Relaxed point defects in C4H6O3 (P21/c)

Each is one defect in a periodic cell, named by the atoms that it adds and removes. Nearby atoms may have rearranged, and its site needn't be the most stable one. Unless it was free, the lattice is the bulk crystal's, which may come from another functional.

B in place of one C atom (BC47H72O36, charge -1), loosely relaxed in r2SCAN+rVV10:
156
Lattice="-7.3546 0 -6.2291 0 -11.2198 0 -10.5029 0 6.2104" pbc="T T T"
H -7.416 -10.161 -5.625
C -8.487 -3.338 -5.172
H -9.23 -2.545 -5.041
O -8.088 -5.724 -4.855
C -9.074 -4.688 -4.819
O -8.881 -11.171 -4.573
C -7.808 -10.165 -4.603
B -6.718 -5.469 -4.564
O -5.862 -6.458 -4.458
H -6.793 -2.13 -4.54
O -6.306 -4.115 -4.43
H -7.547 -8.049 -4.321
C -7.283 -3.078 -4.291
C -8.318 -8.819 -4.182
H -7.043 -10.573 -3.944
H -9.522 -4.656 -3.813
H -7.597 -3.023 -3.238
H -10.553 -2.337 -3.164
H -8.586 -8.841 -3.121
H -4.644 -2.417 -3.067
H -11.621 -8.322 -3.017
H -5.725 -8.208 -3.009
H -9.721 -6.634 -2.555
H -3.884 -6.601 -2.602
H -12.185 -0.685 -2.349
H -6.241 -0.721 -2.325
C -10.842 -2.383 -2.109
C -11.864 -8.265 -1.952
H -11.583 -3.179 -1.991
C -4.908 -2.408 -2.007
C -5.92 -8.244 -1.933
H -5.652 -3.196 -1.855
O -12.84 -7.184 -1.796
H -12.404 -9.164 -1.653
H -6.435 -9.167 -1.662
O -6.902 -7.188 -1.675
C -12.443 -5.914 -1.685
O -13.269 -5.012 -1.735
C -11.42 -1.067 -1.677
O -10.389 -0.024 -1.671
O -4.445 -0.032 -1.668
C -6.511 -5.914 -1.578
O -7.345 -5.024 -1.554
H -9.079 -3.549 -1.561
C -5.479 -1.071 -1.632
C -10.105 -6.637 -1.53
C -4.17 -6.617 -1.546
O -11.159 -5.619 -1.475
H -15.14 -3.593 -1.517
C -15.055 -0.345 -1.462
C -3.156 -0.309 -1.456
O -14.215 -10.676 -1.442
O -8.294 -10.612 -1.372
O -2.345 -10.615 -1.427
O -5.223 -5.613 -1.398
H -3.141 -3.557 -1.415
C -9.102 -0.309 -1.444
H -9.897 -8.754 -1.271
H -3.925 -8.737 -1.331
O -14.683 -1.62 -1.338
O -8.691 -1.57 -1.329
O -2.741 -1.567 -1.316
C -15.674 -2.697 -1.201
C -9.648 -2.676 -1.245
H -15.896 -8.742 -1.139
C -10.649 -7.975 -1.116
C -4.679 -7.97 -1.132
C -3.702 -2.662 -1.147
H -9.328 -6.258 -0.871
H -3.351 -6.245 -0.935
H -15.34 -6.237 -0.772
H -11.834 -1.102 -0.664
H -5.892 -1.059 -0.618
H -9.921 -2.778 -0.19
H -10.906 -7.958 -0.052
H -4.89 -7.98 -0.058
H -15.921 -2.782 -0.138
H -3.949 -2.698 -0.082
H -16.918 -7.854 0.014
H -13.044 -3.329 0
H -0.829 -3.345 0.005
H -6.951 -3.246 0.034
H -13.891 -8.514 0.084
H -7.968 -8.459 0.138
H -1.915 -8.424 0.143
H -11.962 -10.136 0.614
H -6.08 -10.128 0.559
H -2.518 -4.97 0.716
H -8.552 -4.908 0.85
H -14.586 -5.028 1.035
C -14.162 -8.55 1.144
C -13.246 -3.276 1.074
C -7.208 -3.214 1.096
C -8.21 -8.536 1.202
C -2.163 -8.494 1.205
H -14.005 -2.506 1.24
H -7.946 -2.421 1.245
O -15.107 -9.664 1.289
O -9.177 -9.63 1.34
O -3.168 -9.562 1.336
C -14.689 -10.917 1.435
C -8.771 -10.896 1.45
H -14.755 -7.668 1.408
O -12.674 -5.607 1.439
O -15.487 -0.622 1.398
O -9.591 -0.582 1.409
O -3.651 -0.503 1.407
C -2.803 -10.841 1.454
H -8.759 -7.647 1.512
H -2.685 -7.588 1.508
O -6.746 -5.579 1.49
C -7.776 -4.539 1.517
H -11.483 -2.045 1.487
O -7.483 -11.186 1.644
C -6.443 -10.153 1.592
C -12.377 -10.14 1.627
O -10.541 -6.17 1.616
C -11.392 -5.292 1.596
C -13.739 -4.605 1.57
H -5.432 -2.056 1.635
O -13.397 -11.191 1.656
O -4.647 -6.225 1.724
C -5.451 -5.308 1.675
O -11.009 -4.014 1.683
O -5.035 -4.044 1.774
C -11.998 -2.94 1.838
H -12.223 -8.016 1.865
H -6.248 -8.04 1.887
C -5.989 -2.946 1.932
C -12.96 -8.81 2.01
C -6.993 -8.828 2.033
H -5.649 -10.535 2.229
H -11.609 -10.491 2.314
H -8.172 -4.52 2.538
H -14.004 -4.574 2.631
H -12.192 -2.845 2.911
H -6.23 -2.883 2.998
H -7.247 -8.866 3.097
H -13.238 -8.819 3.068
H -9.267 -2.332 3.128
H -10.199 -8.346 3.261
H -8.24 -6.683 3.751
H -10.835 -0.638 4.007
C -9.524 -2.372 4.191
C -10.472 -8.251 4.317
H -10.287 -3.144 4.327
O -11.441 -7.161 4.411
O -11.84 -4.98 4.383
C -11.03 -5.892 4.484
H -11.03 -9.137 4.622
C -10.047 -1.039 4.64
O -8.984 -0.029 4.583
C -8.704 -6.635 4.742
O -9.743 -5.601 4.66
C -9.285 -7.945 5.187
H -10.403 -1.063 5.675

B in place of one C atom (BC47H72O36, charge +1), loosely relaxed in r2SCAN+rVV10:
156
Lattice="-7.3546 0 -6.2291 0 -11.2198 0 -10.5029 0 6.2104" pbc="T T T"
H -7.459 -10.136 -5.701
C -8.412 -3.035 -5.08
H -9.156 -2.248 -4.921
C -8.978 -4.353 -4.83
C -7.797 -10.167 -4.66
O -8.84 -11.199 -4.591
O -8.31 -5.337 -4.45
O -6.258 -3.955 -4.485
H -6.626 -1.945 -4.535
O -6.092 -6.385 -4.423
B -6.667 -5.26 -4.43
H -7.605 -8.05 -4.336
C -7.15 -2.859 -4.256
C -8.343 -8.851 -4.19
H -6.99 -10.554 -4.04
H -7.403 -2.81 -3.191
H -10.687 -2.292 -3.178
H -8.58 -8.913 -3.122
H -4.56 -2.392 -3.073
H -5.754 -8.313 -3.021
H -11.575 -8.506 -2.906
H -3.861 -6.694 -2.666
H -9.531 -6.873 -2.49
H -6.168 -0.689 -2.345
H -12.236 -0.625 -2.221
C -10.914 -2.362 -2.108
O -13.168 -5.056 -1.975
H -11.668 -3.141 -1.959
C -4.842 -2.386 -2.016
C -11.841 -8.343 -1.855
C -5.92 -8.307 -1.941
H -5.583 -3.177 -1.86
O -12.801 -7.232 -1.813
C -12.37 -5.975 -1.837
O -11.065 -5.7 -1.755
O -6.875 -7.22 -1.679
H -9.147 -3.58 -1.674
O -10.375 -0.024 -1.674
O -4.377 -0.017 -1.663
H -6.451 -9.209 -1.635
C -4.131 -6.706 -1.605
C -6.46 -5.961 -1.589
O -7.272 -5.044 -1.561
H -15.081 -3.565 -1.562
C -11.43 -1.038 -1.618
C -5.415 -1.048 -1.646
O -14.182 -10.636 -1.463
H -12.41 -9.204 -1.504
C -10.039 -6.737 -1.53
C -15.015 -0.31 -1.495
C -9.091 -0.332 -1.486
O -8.258 -10.662 -1.413
O -2.281 -10.598 -1.378
H -3.915 -8.828 -1.405
O -5.161 -5.677 -1.428
H -3.092 -3.541 -1.409
O -14.628 -1.587 -1.413
O -8.706 -1.612 -1.422
C -3.092 -0.289 -1.438
C -9.681 -2.697 -1.317
O -2.676 -1.554 -1.31
C -4.65 -8.051 -1.18
C -15.605 -2.664 -1.237
H -9.921 -8.818 -1.058
C -3.643 -2.636 -1.148
C -10.65 -8.005 -1.007
H -3.278 -6.343 -1.031
H -15.213 -6.289 -0.828
H -9.332 -6.275 -0.843
H -11.765 -1.084 -0.575
H -5.845 -1.036 -0.639
H -9.912 -2.818 -0.252
H -15.809 -2.743 -0.165
H -4.835 -8.081 -0.101
H -3.907 -2.655 -0.085
H -16.771 -7.984 -0.02
H -10.949 -7.872 0.037
H -12.877 -3.308 -0.024
H -7.143 -3.182 -0.015
H -13.861 -8.508 0.121
H -7.973 -8.518 0.141
H -0.837 -3.031 0.067
H -2.018 -8.446 0.169
H -6.064 -10.179 0.55
H -11.911 -10.155 0.625
H -14.488 -5.001 0.793
H -8.699 -4.86 0.842
C -13.175 -3.27 1.03
C -7.368 -3.142 1.055
H -13.936 -2.491 1.138
C -14.117 -8.571 1.183
C -8.214 -8.605 1.205
C -2.225 -8.566 1.236
H -8.106 -2.348 1.214
O -15.068 -9.677 1.318
O -9.171 -9.702 1.337
H -2.71 -4.487 1.286
C -8.758 -10.965 1.427
C -14.645 -10.935 1.431
O -3.19 -9.654 1.367
O -12.661 -5.617 1.439
O -9.566 -0.66 1.365
O -15.451 -0.634 1.37
O -3.592 -0.61 1.41
C -2.774 -10.92 1.458
H -14.694 -7.689 1.469
H -8.77 -7.722 1.525
O -4.812 -6.162 1.542
H -3.898 -5.825 1.549
O -6.88 -5.505 1.49
C -13.722 -4.602 1.456
C -7.946 -4.45 1.506
H -5.559 -1.972 1.494
C -12.33 -10.165 1.637
C -6.431 -10.213 1.581
H -2.764 -7.689 1.602
C -5.659 -5.162 1.578
H -11.446 -2.06 1.61
O -7.466 -0.026 1.625
O -13.358 -11.208 1.65
O -10.547 -6.194 1.739
C -11.389 -5.306 1.686
O -5.175 -3.978 1.657
O -11.013 -4.035 1.843
C -6.13 -2.831 1.843
H -6.248 -8.109 1.886
H -12.171 -8.045 1.894
C -12 -2.95 1.91
C -6.993 -8.894 2.032
C -12.91 -8.838 2.038
H -5.638 -10.591 2.224
H -11.566 -10.527 2.323
H -14.126 -4.582 2.473
H -8.317 -4.457 2.533
H -6.288 -2.774 2.922
H -12.29 -2.854 2.961
H -13.179 -8.86 3.098
H -7.238 -8.939 3.098
H -9.284 -2.321 3.129
H -10.233 -8.231 3.25
H -8.281 -6.633 3.708
H -10.811 -0.624 4.036
C -9.492 -2.354 4.203
C -10.43 -8.237 4.326
H -10.245 -3.13 4.374
H -10.967 -9.148 4.593
O -11.396 -7.16 4.583
O -8.948 -0.007 4.561
C -8.645 -6.648 4.74
C -10.003 -1.014 4.653
C -10.981 -5.911 4.769
O -9.687 -5.615 4.824
H -8.453 -8.772 4.947
O -11.807 -5.011 4.917
C -9.191 -7.987 5.138
H -10.332 -1.021 5.698

B in place of one C atom (BC47H72O36, atomic moments summing to 0.6 μB), loosely relaxed in r2SCAN+rVV10:
156
Lattice="-7.3546 0 -6.2291 0 -11.2198 0 -10.5029 0 6.2104" pbc="T T T"
H -7.451 -10.165 -5.673
C -8.665 -3.245 -5.112
H -9.467 -2.522 -4.943
O -5.752 -6.081 -4.77
O -8.032 -5.588 -4.81
B -6.753 -5.133 -4.701
C -9.116 -4.633 -4.71
O -8.885 -11.183 -4.594
C -7.832 -10.167 -4.646
H -7.031 -1.89 -4.637
O -6.391 -3.827 -4.521
H -7.615 -8.043 -4.397
C -7.437 -2.853 -4.321
C -8.363 -8.824 -4.232
H -7.054 -10.55 -3.988
H -9.484 -4.651 -3.677
H -8.612 -8.836 -3.167
H -7.65 -2.805 -3.247
H -10.592 -2.38 -3.108
H -4.714 -2.349 -3.059
H -11.605 -8.295 -3.035
H -5.575 -8.314 -3.031
H -9.681 -6.655 -2.56
H -3.637 -6.701 -2.45
H -12.191 -0.696 -2.327
H -6.272 -0.653 -2.225
C -11.83 -8.269 -1.966
C -5.867 -8.264 -1.978
C -10.853 -2.389 -2.046
C -4.944 -2.362 -1.99
O -6.831 -7.169 -1.851
H -11.594 -3.176 -1.883
O -12.798 -7.187 -1.765
H -5.695 -3.14 -1.825
H -12.372 -9.173 -1.686
H -6.434 -9.159 -1.719
C -6.423 -5.908 -1.69
O -7.236 -4.999 -1.708
O -10.387 -0.02 -1.688
C -12.393 -5.922 -1.622
O -13.215 -5.016 -1.6
C -11.42 -1.057 -1.649
C -5.484 -1.025 -1.573
O -4.438 -0.001 -1.642
C -10.056 -6.668 -1.531
C -4.098 -6.68 -1.458
O -11.099 -5.642 -1.456
O -5.128 -5.636 -1.493
H -15.085 -3.563 -1.505
H -9.078 -3.539 -1.501
H -3.174 -3.541 -1.467
C -15.036 -0.315 -1.474
C -9.098 -0.294 -1.479
C -3.15 -0.295 -1.456
O -14.207 -10.636 -1.441
O -8.287 -10.6 -1.445
O -2.327 -10.611 -1.427
H -9.861 -8.791 -1.312
O -14.644 -1.584 -1.35
O -8.684 -1.552 -1.345
O -2.746 -1.56 -1.341
H -3.951 -8.8 -1.195
C -15.625 -2.665 -1.202
C -9.639 -2.653 -1.201
C -3.718 -2.644 -1.169
C -10.605 -8.009 -1.136
C -4.692 -8.005 -1.078
H -15.206 -6.291 -1.006
H -9.271 -6.304 -0.872
H -3.364 -6.311 -0.746
H -11.825 -1.057 -0.632
H -5.851 -1.024 -0.541
H -10.853 -8.013 -0.07
H -16.806 -7.93 -0.078
H -15.871 -2.733 -0.139
H -9.883 -2.718 -0.138
H -3.943 -2.698 -0.099
H -5.004 -7.984 -0.031
H -6.913 -3.24 0.026
H -1.078 -3.237 0.046
H -13.849 -8.576 0.063
H -7.933 -8.516 0.096
H -1.989 -8.48 0.1
H -13.119 -3.36 0.117
H -11.943 -10.223 0.582
H -6.031 -10.163 0.578
H -8.534 -4.91 0.789
H -2.559 -5.001 0.872
C -14.098 -8.61 1.127
C -7.195 -3.221 1.083
C -8.187 -8.568 1.159
C -2.226 -8.536 1.167
C -13.274 -3.249 1.199
H -7.933 -2.427 1.224
O -15.078 -9.68 1.302
O -9.156 -9.654 1.313
O -3.208 -9.612 1.327
H -15.403 -5.612 1.349
C -14.686 -10.949 1.437
C -8.756 -10.922 1.434
C -2.815 -10.883 1.446
H -14.643 -7.709 1.402
H -8.738 -7.67 1.442
H -14.017 -2.467 1.367
H -11.461 -2.027 1.448
O -15.509 -0.63 1.412
O -9.575 -0.609 1.396
O -3.646 -0.559 1.414
H -2.761 -7.633 1.464
O -6.743 -5.592 1.461
C -7.772 -4.549 1.477
O -7.468 -11.201 1.633
C -12.345 -10.216 1.6
C -6.424 -10.173 1.6
O -10.621 -6.191 1.624
O -13.398 -0.013 1.643
O -4.645 -6.239 1.71
C -11.416 -5.269 1.684
C -5.452 -5.322 1.672
O -11.015 -4.001 1.655
H -5.431 -2.074 1.673
H -12.144 -8.095 1.827
O -12.745 -5.545 1.779
C -13.697 -4.529 1.788
O -5.034 -4.063 1.803
H -6.236 -8.057 1.872
C -5.994 -2.966 1.949
C -11.961 -2.9 1.87
C -12.896 -8.874 1.987
C -6.983 -8.843 2.014
H -11.58 -10.583 2.28
H -5.65 -10.547 2.267
H -8.189 -4.54 2.49
H -14.373 -4.617 2.629
H -13.167 -8.873 3.048
H -6.256 -2.914 3.01
H -12.07 -2.776 2.953
H -7.253 -8.869 3.074
H -9.227 -2.349 3.123
H -10.252 -8.354 3.215
H -8.312 -6.725 3.571
H -10.801 -0.648 3.961
C -9.481 -2.371 4.188
C -10.464 -8.269 4.286
H -10.235 -3.147 4.348
O -11.413 -7.166 4.45
C -10.986 -5.903 4.537
O -11.793 -4.985 4.517
H -11.015 -9.152 4.613
C -8.663 -6.676 4.608
C -10.02 -1.035 4.612
O -8.967 -0.016 4.561
O -9.684 -5.628 4.654
H -8.493 -8.79 4.933
C -9.221 -7.987 5.082
H -10.395 -1.048 5.64
